Relaxed structures: bilayer ZnSeO3(H2O)

The layers stand free in vacuum.

One layer alone (4 H, 8 O, 2 Se and 2 Zn atoms), relaxed in r2SCAN+rVV10:
16
Lattice="4.7379 -0.0514 0 -4.4964 5.7046 0 0 0 25.92" pbc="T T F"
Se -1.155 2.198 14.232
H 0.957 0.214 14.422
O 0.735 5.011 14.377
H -3.309 4.387 14.525
O 0.459 2.15 14.656
O 2.86 0.918 15.216
O -1.806 3.504 15.155
Zn -0.667 4.994 15.931
Zn 1.582 2.145 16.423
O 0.613 3.77 17.138
O 0.445 0.653 17.198
O -1.788 5.002 17.698
H -1.061 1.534 17.828
H -1.287 3.065 17.936
O 2.985 2.159 17.978
Se -3.402 5.051 18.122
